Relaxed structures: amorphous Si70N30 at 2.555 g/cm³

A learned potential made each cell by melting and quenching, and DFT then relaxed it at 0 K.

A cell of the glass, at a fixed density (30 N and 70 Si atoms), relaxed in r2SCAN+rVV10:
100
Lattice="11.575 0 0 0 11.575 0 0 0 11.575" pbc="T T T"
Si 6.458 4.493 0.02
Si 9.581 1.145 0.237
N 10.671 4.083 0.175
N 1.664 2.897 0.463
Si 9.262 4.956 0.608
Si 6.669 8.581 0.561
Si 1.48 10.138 0.616
N 7.942 3.869 0.809
Si 3.332 2.814 0.981
N 5.17 9.28 1.058
N 7.687 9.921 1.063
Si 6.969 11.529 1.128
N 9.889 8.213 1.243
Si 9.367 9.983 1.203
N 10.851 1.63 1.313
Si 0.093 3.166 1.252
N 8.215 1.131 1.389
N 7.136 7.293 1.626
N 1.16 8.802 1.733
Si 5.923 6.013 1.78
N 1.322 11.504 1.78
N 3.779 1.406 1.937
Si 3.705 6.726 1.899
Si 7.925 2.687 2.119
N 9.42 5.657 2.219
Si 11.353 0.354 2.394
Si 8.663 7.194 2.358
Si 11.197 8.766 2.443
N 10.456 10.374 2.499
N 5.968 11.495 2.549
Si 3.502 4.491 2.589
Si 2.723 0.216 2.694
Si 5.093 9.977 2.659
N 6.33 2.753 2.815
N 0.089 4.092 2.754
Si 2.533 8.619 2.827
N 3.384 10.18 2.795
Si 5.225 1.431 2.984
N 9.124 3.018 3.372
Si 5.757 4.345 3.425
Si 10.057 4.517 3.394
Si 1.539 4.043 3.774
N 11.304 7.758 3.817
N 11.365 1.138 3.938
N 8.627 7.773 4
N 2.541 0.824 4.324
Si 9.797 1.762 4.507
Si 1.205 1.841 4.695
Si 1.297 7.874 4.652
Si 10.027 7.12 4.822
Si 5.445 8.993 4.779
N 9.987 5.366 4.92
Si 7.792 8.997 5.03
Si 4.13 1.256 5.051
Si 2.234 5.837 5.249
Si 8.758 11.244 5.344
Si 4.46 6.88 5.64
Si 5.839 4.962 5.732
Si 4.872 10.953 6.215
Si 4.423 3.211 6.55
Si 9.686 4.775 6.607
Si 0.75 8.975 6.563
Si 10.096 2.516 6.74
Si 0.87 2.467 6.866
Si 10.555 10.575 6.892
Si 2.318 4.267 6.986
Si 10.625 7.474 7.035
Si 7.083 11.391 7.019
Si 7.508 9.128 7.474
N 10.763 5.816 7.582
Si 7.374 5.108 7.722
Si 4.204 7.488 7.944
Si 3.284 10.937 8.122
Si 2.267 8.791 8.253
Si 9.574 8.975 8.361
Si 5.92 3.204 8.46
Si 1.754 1.156 8.632
Si 11.215 0.202 8.772
Si 7.325 1.308 8.822
Si 11.453 5.508 9.116
Si 5.912 8.688 9.085
Si 2.314 4.882 9.195
Si 9.552 1.757 9.43
Si 4.395 5.835 9.619
Si 4.772 10.611 9.819
Si 1.547 7.233 9.966
Si 10.86 3.539 10.082
N 10.055 8.925 10.056
Si 7.308 6.205 10.163
Si 1.544 2.899 10.267
N 11.51 6.746 10.382
N 6.672 7.875 10.503
Si 11.072 10.317 10.55
Si 6.046 0.719 10.709
Si 5.02 2.856 10.735
N 8.925 6.229 11.004
Si 10.099 7.501 11.022
Si 3.382 7.203 11.252
Si 3.756 9.481 11.531
N 9.89 11.037 11.568

A cell of the glass, at a fixed density (30 N and 70 Si atoms), relaxed in r2SCAN+rVV10:
100
Lattice="11.575 0 0 0 11.575 0 0 0 11.575" pbc="T T T"
N 6.953 1.199 0.035
Si 7.51 6.821 0.274
Si 3.136 8.753 0.424
Si 4.713 10.504 0.432
Si 11.519 10.865 0.378
Si 4.312 3.255 0.677
N 8.103 10.222 0.663
Si 4.627 6.997 0.906
N 6.23 7.759 0.965
Si 4.196 1.008 1.491
Si 9.58 3.208 1.5
N 10.417 11.534 1.547
N 8.201 5.924 1.625
Si 7.081 1.633 1.722
N 7.796 3.2 1.753
Si 1.571 9.853 1.77
Si 1.414 2.125 1.88
Si 0.406 6.009 1.911
Si 6.067 9.135 2.032
Si 8.934 10.858 2.051
Si 4.792 4.983 2.188
Si 9.778 5.376 2.264
Si 10.846 1.446 2.396
Si 7.125 4.709 2.386
N 5.525 1.577 2.483
N 7.994 0.551 2.728
Si 2.478 0.237 2.819
Si 0.849 8.06 3.116
N 9.285 9.597 3.203
Si 1.259 4.298 3.39
Si 7.676 9.071 3.794
Si 4.835 8.433 3.96
Si 3.348 5.105 4.05
Si 5.417 1.98 4.208
Si 2.815 7.4 4.287
Si 7.678 1.039 4.443
Si 10.427 9.612 4.483
Si 9.544 4.777 4.595
Si 11.194 1.1 4.727
Si 7.259 5.042 4.736
Si 3.534 0.522 4.876
Si 6.697 7.291 5.01
Si 9.397 2.512 5.222
Si 0.065 7.603 5.418
Si 4.882 10.252 5.414
N 10.737 11.049 5.371
Si 0.104 5.221 5.451
Si 7.191 10.574 5.495
N 10.05 8.362 5.618
Si 1.594 1.197 6.144
Si 3.841 4.488 6.266
Si 2.137 8.226 6.392
Si 6.149 4.164 6.674
N 8.05 10.044 6.927
Si 9.276 8.826 7.112
Si 10.89 11.184 7.161
Si 2.282 3.085 7.317
N 0.976 0.077 7.412
Si 3.154 6.45 7.433
Si 3.916 9.51 7.376
Si 9.216 2.3 7.52
Si 6.935 7.056 7.464
N 9.591 0.603 7.807
Si 0.589 4.723 7.777
N 6.803 5.334 7.86
Si 6.958 2.316 8.043
N 8.572 7.54 7.999
N 10.536 9.69 7.958
Si 8.158 11.207 8.222
N 6.639 0.566 8.273
N 3.69 10.982 8.36
Si 4.804 7.644 8.55
Si 2.001 11.239 8.789
Si 10.232 3.923 8.958
Si 5.116 0.094 9.142
Si 3.107 2.337 9.407
Si 7.384 4.841 9.44
Si 9.36 6.925 9.432
N 11.01 7.456 9.355
Si 11.342 9.17 9.386
N 1.42 9.677 9.356
N 9.101 5.213 9.467
Si 0.875 6.479 9.511
N 6.925 3.2 9.586
N 4.7 1.671 9.686
Si 2.467 8.267 9.789
N 8.235 10.543 9.793
N 2.021 1.021 9.9
Si 4.927 6.091 10.383
N 5.617 10.679 10.502
Si 3.138 4.353 10.624
N 6.663 5.765 10.702
Si 5.923 2.412 10.755
N 8.659 7.725 10.859
Si 8.975 9.444 10.942
N 10.671 9.764 10.882
Si 10.994 3.155 11.042
Si 7.2 11.164 11.034
Si 0.918 1.324 11.226
Si 0.951 5.022 11.343

A cell of the glass, at a fixed density (30 N and 70 Si atoms), relaxed in r2SCAN+rVV10:
100
Lattice="11.575 0 0 0 11.575 0 0 0 11.575" pbc="T T T"
N 8.52 4.528 0.03
Si 4.992 7.256 0.099
Si 6.355 10.734 0.253
Si 11.011 6.995 0.381
Si 11.381 9.296 0.863
N 9.634 2.156 1.166
Si 10.188 0.51 1.35
Si 8.896 7.739 1.442
N 6.297 4.044 1.497
Si 7.834 4.898 1.585
Si 1.343 5.943 1.556
Si 2.491 3.654 1.744
N 0.317 0.645 1.834
N 7.59 6.585 1.753
Si 6.003 7.131 2.216
Si 2.837 9.38 2.25
Si 5.94 0.284 2.358
Si 0.936 10.672 2.415
Si 0.987 2.047 2.578
Si 9.653 2.873 2.734
Si 9.835 9.543 2.721
N 9.299 11.241 2.65
Si 5.313 4.211 2.915
N 8.728 4.308 2.923
N 3.739 3.489 3.013
N 5.037 5.902 2.994
N 11.268 2.97 3.292
Si 1.655 7.561 3.388
Si 4.586 10.302 3.524
Si 7.985 0.46 3.579
N 2.04 1.445 3.872
N 8.616 2.042 3.883
Si 5.758 8.431 4.107
Si 2.994 2.788 4.412
Si 7.968 3.6 4.38
N 6.268 3.809 4.368
Si 4.363 6.555 4.457
Si 9.641 6.81 4.539
Si 11.208 8.519 4.455
N 2.604 6.757 4.599
Si 1.481 11.523 4.656
Si 0.096 3.405 4.946
N 1.771 3.911 5.007
N 4.183 2.485 5.631
N 4.209 5.187 5.556
Si 2.473 5.358 5.66
Si 3.489 10.634 5.653
Si 5.254 3.834 5.782
N 8.667 4.153 5.908
Si 10.301 5.033 5.865
Si 7.437 11.327 5.936
Si 11.437 1.291 6.012
Si 6.858 9.059 6.039
Si 9.765 11.239 6.333
Si 8.476 7.456 6.481
Si 3.942 1.119 6.661
Si 11.261 9.507 6.707
N 7.276 6.295 7.076
Si 7.679 4.623 7.24
N 5.579 8.524 7.167
N 6.122 3.8 7.289
N 1.883 5.638 7.278
Si 1.763 1.164 7.457
Si 4.126 9.329 7.658
Si 0.189 5.406 7.896
Si 6.016 7.071 7.977
N 4.711 5.976 8.199
Si 9.928 8.26 8.17
Si 8.026 0.084 8.281
Si 10.117 1.163 8.291
Si 1.086 10.657 8.264
Si 3.06 6.391 8.386
N 3.037 8.12 8.379
Si 5.14 4.347 8.683
N 11.429 3.93 8.813
N 8.549 4.479 8.762
Si 4.625 0.672 8.903
N 4.537 10.454 8.917
Si 1.119 2.762 9.093
Si 9.807 3.302 9.09
Si 1.753 8.74 9.427
Si 11.474 7.163 9.51
Si 9.033 9.919 9.492
Si 3.033 3.874 9.688
Si 0.437 0.678 9.873
N 2.614 5.614 9.896
Si 6.728 0.824 10.144
N 6.09 4.37 10.129
Si 7.682 5.135 10.175
Si 6.777 7.309 10.167
Si 2.963 0.716 10.628
Si 4.35 10.378 10.694
Si 10.52 10.907 10.983
N 7.266 2.185 11.076
Si 8.887 2.826 11.307
Si 7.877 9.014 11.258
Si 5.96 3.298 11.522
Si 2.963 6.283 11.464
Si 2.971 8.731 11.544
Si 3.696 2.722 11.556

A cell of the glass, at a fixed density (30 N and 70 Si atoms), relaxed in r2SCAN+rVV10:
100
Lattice="11.575 0 0 0 11.575 0 0 0 11.575" pbc="T T T"
Si 10.271 10.851 0.338
Si 2.592 9.23 0.371
Si 6.491 2.376 0.605
N 10.293 7.159 0.706
Si 5.69 4.457 1.137
Si 0.95 10.823 1.088
Si 0.387 7.381 1.182
N 6.451 7.491 1.294
Si 1.137 1.543 1.365
Si 1.516 5.201 1.366
Si 9.536 5.714 1.411
N 3.717 8.434 1.462
Si 8.573 2.552 1.66
Si 3.398 6.687 1.772
Si 7.191 6.072 2.036
Si 6.59 10.642 2.029
Si 5.385 1.047 2.137
Si 5.395 8.627 2.151
Si 9.624 0.539 2.276
Si 3.673 4.084 2.339
Si 3.212 1.802 2.36
N 0.53 8.193 2.699
Si 11.225 5.127 3.033
Si 0.872 9.838 3.142
Si 11.568 1.441 3.374
Si 8.297 10.791 3.67
Si 7.993 3.421 3.835
Si 11.321 7.281 3.985
Si 6.21 1.968 4.187
Si 3.222 6.898 4.25
Si 4.729 4.598 4.343
Si 6.926 5.547 4.298
Si 2.175 1.224 4.38
Si 9.597 8.972 4.441
Si 5.266 8.082 4.49
Si 11.269 3.359 4.599
Si 2.329 10.528 4.754
N 5.126 3.063 5.001
Si 4.654 10.189 5.148
N 3.528 5.453 5.261
Si 11.492 10.123 5.54
N 2.607 2.318 5.697
Si 9.308 2.799 5.666
Si 6.073 0.328 5.879
Si 6.909 7.14 6.119
Si 0.509 7.718 6.138
Si 9.776 0.414 6.152
Si 4.202 2.595 6.327
Si 1.224 3.075 6.394
Si 8.55 8.817 6.548
Si 3.176 5.222 6.946
N 5.002 1.233 6.99
N 1.519 4.657 7.112
N 11.078 6.748 7.227
Si 3.936 9.605 7.2
Si 7.869 11.045 7.174
N 4.148 3.899 7.489
Si 2.393 8.01 7.453
N 0.808 1.929 7.641
N 6.509 6.62 7.816
N 3.498 6.657 7.842
Si 9.831 3.674 7.87
Si 10.701 1.502 7.978
Si 0.175 5.316 8.001
N 3.137 10.927 8.028
Si 9.787 7.52 8.107
Si 4.249 0.606 8.388
N 4.939 8.883 8.454
Si 5.02 7.171 8.558
N 1.544 8.755 8.831
Si 7.915 6.339 8.93
Si 1.679 1.781 9.13
N 3.38 1.893 9.122
Si 4.262 3.396 9.163
Si 2.152 10.35 9.314
Si 7.091 0.304 9.413
N 5.394 11.438 9.407
N 0.87 5.926 9.544
Si 8.291 4.114 9.561
N 10.533 8.004 9.645
N 1.179 0.168 9.737
Si 6.527 2.616 9.836
Si 0.668 7.675 9.863
Si 4.939 9.859 9.884
Si 11.021 0.51 10.09
N 1.132 3.134 10.109
N 3.483 4.588 10.218
N 5.234 6.825 10.266
Si 1.743 4.698 10.497
N 7.985 7.262 10.469
N 3.334 9.911 10.571
N 6.21 9.347 10.893
Si 9.461 8.032 10.995
Si 11.481 2.534 11.203
Si 6.473 7.686 11.151
Si 4.402 5.666 11.253
Si 7.481 10.457 11.392
N 1.267 8.098 11.46
N 9.051 9.64 11.509
Si 9.602 3.865 11.568

A cell of the glass, at a fixed density (30 N and 70 Si atoms), relaxed in r2SCAN+rVV10:
100
Lattice="11.575 0 0 0 11.575 0 0 0 11.575" pbc="T T T"
Si 4.701 1.186 0.022
Si 3.338 2.943 0.169
N 4.763 9.521 0.167
N 5.896 5.518 0.262
Si 10.915 7.879 0.252
N 7.22 8.08 0.273
Si 1.625 8.447 0.393
Si 0.589 0.844 0.615
Si 3.641 10.842 0.597
Si 8.632 3.802 0.842
Si 6.328 9.302 0.947
Si 9.972 1.835 0.955
Si 10.818 5.739 1.1
Si 7.56 11.411 1.146
N 2.451 5.506 1.22
Si 6.363 1.83 1.581
N 7.09 3.452 1.626
N 9.241 5.226 1.658
Si 6.157 4.962 1.873
Si 3.135 4.044 2.051
N 1.916 8.158 2.136
Si 10.348 8.977 2.203
Si 1.969 0.018 2.388
Si 1.753 6.452 2.473
N 0.121 5.873 2.595
N 4.67 4.657 2.695
N 5.967 9.067 2.704
Si 9.242 10.94 2.843
N 6.972 6.168 2.878
Si 8.71 6.173 3.009
N 9.256 7.852 3.058
Si 1.012 9.395 3.061
Si 9.726 1.586 3.343
Si 2.187 2.161 3.601
Si 6.258 7.569 3.626
Si 5.285 10.355 3.605
Si 5.768 1.176 3.742
N 2.449 5.792 3.916
Si 11.144 5.068 4.02
Si 4.171 5.521 4.091
N 4.761 7.122 4.302
Si 11.542 2.776 4.354
N 9.478 5.507 4.443
N 8.88 10.238 4.421
Si 8.846 8.545 4.569
Si 7.836 1.65 4.889
N 7.256 8.037 4.946
N 4.412 9.875 4.995
Si 3.988 1.859 5.143
Si 1.341 9.103 5.382
N 0.155 5.947 5.453
Si 1.853 6.127 5.528
Si 4.134 8.176 5.538
N 2.463 7.774 5.805
Si 8.483 11.162 5.841
Si 10.07 6.299 5.911
N 9.769 7.989 5.905
Si 4.101 4.151 5.967
Si 4.08 11.228 6.199
N 2.581 4.877 6.511
Si 6.847 8.562 6.527
Si 11.319 2.991 6.739
Si 11.051 8.879 6.673
N 7.293 10.226 6.729
Si 1.881 10.921 6.731
Si 7.562 3.019 6.855
N 5.188 8.071 6.888
Si 5.828 4.602 7.387
Si 0.391 0.914 7.518
N 9.537 5.752 7.463
Si 10.213 10.961 7.485
Si 1.57 4.115 7.729
Si 9.411 4.015 7.78
N 7.405 7.592 7.816
Si 5.804 6.971 8.121
Si 4.735 10.758 8.408
Si 7.062 10.802 8.415
Si 8.715 6.854 8.598
Si 0.505 7.923 8.578
Si 1.987 2.042 8.839
Si 1.999 9.74 8.837
Si 7.364 1.601 8.942
N 3.728 9.497 9.104
Si 5.567 3.19 9.188
Si 4.203 1.307 9.27
Si 1.068 5.699 9.382
Si 9.138 10.439 9.488
Si 10.113 8.348 9.749
N 5.441 7.337 9.784
N 7.965 5.95 9.904
Si 8.807 4.402 10.126
Si 4.264 8.478 10.414
Si 8.722 0.717 10.837
Si 11.196 4.488 10.763
Si 1.184 2.705 10.9
Si 4.719 4.617 10.864
Si 6.725 6.788 10.936
Si 1.579 10.628 11.01
Si 2.767 5.904 11.076
N 2.889 7.643 11.061

A cell of the glass, at a fixed density (30 N and 70 Si atoms), relaxed in r2SCAN+rVV10:
100
Lattice="11.575 0 0 0 11.575 0 0 0 11.575" pbc="T T T"
Si 5.953 7.635 0.013
Si 1.054 5.173 0.217
Si 7.933 0.128 0.633
Si 7.722 9.261 0.621
Si 10.962 1.324 0.689
Si 1.666 7.437 0.709
Si 2.351 0.586 0.783
Si 7.295 2.41 0.915
Si 4.101 10.431 0.909
Si 11.258 8.746 0.96
N 0.649 0.265 1.239
Si 9.365 3.457 1.267
Si 8.686 5.625 1.625
Si 5.098 6.439 1.911
N 10.47 2.328 2.061
Si 3.313 2.345 2.168
Si 1.959 4.319 2.329
Si 0.077 10.534 2.308
Si 10.07 7.381 2.42
Si 5.686 2.51 2.626
Si 2.842 6.521 2.594
Si 6.686 4.979 2.773
Si 8.148 8.577 2.786
Si 4.062 10.181 3.259
N 5.976 1.12 3.714
Si 6.482 7.293 3.666
N 3.063 1.715 3.827
Si 10.345 2.005 3.796
N 1.092 3.752 3.796
Si 9.643 10.861 3.81
Si 1.794 9.863 3.852
N 8.194 9.93 3.862
N 9.024 0.911 4.014
Si 4.359 0.607 4.313
Si 11.326 6.89 4.314
N 0.21 1.182 4.423
Si 2.025 7.601 4.538
Si 1.601 2.271 4.559
Si 7.439 1.11 4.719
N 10.031 3.485 4.716
Si 11.406 4.604 4.656
Si 5.899 3.657 4.815
Si 5.207 8.821 4.812
N 10.496 10.296 5.223
Si 0.442 11.18 5.238
N 7.346 2.716 5.321
Si 7.151 5.646 5.303
Si 7.313 9.816 5.373
Si 8.656 3.722 5.818
N 10.615 7.382 5.869
N 7.342 11.47 5.983
N 1.815 2.497 6.26
N 0.307 4.921 6.3
Si 10.011 8.978 6.268
Si 3.827 7.721 6.524
N 8.255 8.836 6.474
Si 4.246 0.323 6.647
N 0.981 11.437 6.853
Si 11.204 6.282 7.078
Si 5.744 6.363 7.106
Si 2.162 1.087 7.202
Si 1.318 3.845 7.191
N 8.896 3.334 7.553
Si 7.114 0.089 7.711
N 2.731 4.744 7.664
N 10.79 9.387 7.713
Si 4.152 9.76 7.698
Si 5.444 2.009 7.831
Si 7.476 8.029 7.878
Si 4.457 4.359 7.985
N 0.811 6.973 8.143
N 9.967 5.745 8.175
Si 0.185 10.72 8.184
Si 2.493 6.418 8.303
N 0.123 3.303 8.371
Si 7.767 2.449 8.567
Si 10.141 4.078 8.588
N 8.291 0.771 8.836
Si 0.036 8.338 8.849
N 1.93 1.428 8.885
Si 6.181 9.85 8.869
N 11.01 0.417 9.07
Si 9.069 6.835 9.206
Si 0.342 1.875 9.345
N 1.065 9.641 9.283
Si 2.766 9.84 9.572
N 10.268 7.899 9.878
Si 9.544 11.565 9.86
Si 4.85 1.531 10.032
Si 2.831 0.544 10.095
Si 4.605 3.886 10.298
Si 6.913 3.722 10.525
Si 3.089 5.718 10.702
Si 9.707 9.281 10.827
Si 10.689 3.882 10.943
Si 5.921 11.231 10.927
N 11.559 2.323 10.967
Si 7.703 5.949 10.982
Si 3.602 8.388 11.242
N 9.526 0.573 11.511
